Relaxed crystal structures

RuC4O4F6 (P-1), relaxed in r2SCAN+rVV10:
{"group": "P-1", "cell": {"a": 5.248, "b": 8.659, "c": 8.179, "alpha": 86.96, "beta": 80.61, "gamma": 85.16}, "sites": [["Ru", "2i", 0.1741, 0.4637, 0.0618], ["C", "2i", 0.0431, 0.2309, 0.8628], ["C", "2i", 0.0551, 0.0721, 0.7843], ["C", "2i", 0.299, 0.6242, 0.7425], ["C", "2i", 0.4776, 0.7018, 0.599], ["O", "2i", 0.0624, 0.6303, 0.7385], ["O", "2i", 0.1377, 0.674, 0.1704], ["O", "2i", 0.2119, 0.2527, 0.9498], ["O", "2i", 0.4101, 0.562, 0.8593], ["F", "2i", 0.1813, 0.9731, 0.2125], ["F", "2i", 0.1711, 0.0815, 0.626], ["F", "2i", 0.1913, 0.9631, 0.864], ["F", "2i", 0.348, 0.7602, 0.4811], ["F", "2i", 0.3319, 0.4007, 0.4682], ["F", "2i", 0.4118, 0.1855, 0.3403]]}

FeC6N2H6S2Cl2 (C2/c), relaxed in r2SCAN+rVV10:
{"group": "C2/c", "cell": {"a": 17.632, "b": 3.615, "c": 14.731, "beta": 95.48}, "sites": [["Fe", "4e", 0, 0.0394, 0.25], ["C", "8f", 0.0854, 0.1281, 0.0789], ["C", "8f", 0.1652, 0.0657, 0.6942], ["C", "8f", 0.2143, 0.0572, 0.6283], ["N", "8f", 0.092, 0.0394, 0.1659], ["H", "8f", 0.0331, 0.2259, 0.0428], ["H", "8f", 0.1788, 0.1486, 0.7643], ["H", "8f", 0.2257, 0.376, 0.3662], ["S", "8f", 0.1674, 0.0855, 0.0275], ["Cl", "8f", 0.064, 0.4632, 0.8468]]}

Cu(C4H4N2)(NO3)2·2H2O (C2/c), relaxed in r2SCAN+rVV10:
{"group": "C2/c", "cell": {"a": 11.714, "b": 11.385, "c": 7.411, "beta": 112.22}, "sites": [["Cu", "4c", 0.25, 0.25, 0], ["C", "4e", 0, 0.0297, 0.25], ["C", "4e", 0, 0.7945, 0.25], ["C", "8f", 0.1005, 0.0333, 0.8718], ["O", "8f", 0.1307, 0.2352, 0.5043], ["O", "8f", 0.1329, 0.4165, 0.415], ["O", "8f", 0.1394, 0.3641, 0.0621], ["O", "8f", 0.1977, 0.3734, 0.7218], ["N", "8f", 0.101, 0.1509, 0.8678], ["N", "8f", 0.1537, 0.3393, 0.5477], ["H", "4e", 0, 0.1246, 0.25], ["H", "4e", 0, 0.6998, 0.25], ["H", "8f", 0.1393, 0.4452, 0.0145], ["H", "8f", 0.1395, 0.3709, 0.1948], ["H", "8f", 0.1819, 0.0094, 0.4737]]}

MnC4N4H20Te2 (C2/c), relaxed in r2SCAN+rVV10:
{"group": "C2/c", "cell": {"a": 17.486, "b": 6.2, "c": 11.919, "beta": 109.7}, "sites": [["N", "8f", 0.0644, 0.2031, 0.4008], ["N", "8f", 0.106, 0.2377, 0.0497], ["H", "8f", 0.0333, 0.3439, 0.3727], ["H", "8f", 0.0585, 0.1161, 0.3253], ["H", "8f", 0.0802, 0.3783, 0.0643], ["H", "8f", 0.1159, 0.259, 0.9706], ["H", "8f", 0.1639, 0.2978, 0.5506], ["H", "8f", 0.1714, 0.3805, 0.4118], ["H", "8f", 0.1733, 0.2064, 0.2316], ["H", "8f", 0.1859, 0.1055, 0.4559], ["H", "8f", 0.2133, 0.0625, 0.1366], ["H", "8f", 0.2265, 0.3455, 0.1504], ["Mn", "4a", 0, 0, 0], ["C", "8f", 0.1512, 0.2509, 0.4577], ["C", "8f", 0.1843, 0.2131, 0.1469], ["Te", "8f", 0.0692, 0.2737, 0.7178]]}

MnC4N4H20Te2 (P-1), relaxed in r2SCAN+rVV10:
{"group": "P-1", "cell": {"a": 9.159, "b": 6.171, "c": 6.656, "alpha": 64.36, "beta": 99.91, "gamma": 72.64}, "sites": [["Mn", "1a", 0, 0, 0], ["Te", "2i", 0.1392, 0.4626, 0.4391], ["N", "2i", 0.2136, 0.0966, 0.1005], ["N", "2i", 0.127, 0.8237, 0.8081], ["C", "2i", 0.3712, 0.9103, 0.2961], ["C", "2i", 0.3029, 0.6515, 0.92], ["H", "2i", 0.1622, 0.2475, 0.1289], ["H", "2i", 0.2327, 0.1827, 0.9431], ["H", "2i", 0.3498, 0.8385, 0.4645], ["H", "2i", 0.4281, 0.7401, 0.2788], ["H", "2i", 0.457, 1.0006, 0.3019], ["H", "2i", 0.0664, 0.7281, 0.7614], ["H", "2i", 0.1096, 0.9847, 0.6521], ["H", "2i", 0.3322, 0.5076, 0.1069], ["H", "2i", 0.3435, 0.5444, 0.8305], ["H", "2i", 0.3695, 0.7735, 0.9115]]}

Mn(C4H4N8)(OH)2·4H2O (P-1), relaxed in r2SCAN+rVV10:
{"group": "P-1", "cell": {"a": 5.434, "b": 7.29, "c": 7.538, "alpha": 78.36, "beta": 77.12, "gamma": 82.91}, "sites": [["Mn", "1a", 0, 0, 0], ["C", "2i", 0.1481, 0.7317, 0.3427], ["C", "2i", 0.2092, 0.118, 0.5716], ["O", "2i", 0.1788, 0.1728, 0.0625], ["O", "2i", 0.3468, 0.8244, 0.925], ["O", "2i", 0.3101, 0.484, 0.8244], ["N", "2i", 0.036, 0.1499, 0.7246], ["N", "2i", 0.1028, 0.69, 0.5244], ["N", "2i", 0.1251, 0.2158, 0.4212], ["N", "2i", 0.4232, 0.0054, 0.5811], ["H", "2i", 0.1759, 0.2013, 0.2824], ["H", "2i", 0.1856, 0.2933, 0.974], ["H", "2i", 0.3161, 0.674, 0.2583], ["H", "2i", 0.243, 0.5433, 0.714], ["H", "2i", 0.3195, 0.5898, 0.8833], ["H", "2i", 0.5094, 0.8379, -0.0399], ["H", "2i", 0.3891, 0.8786, 0.7883]]}
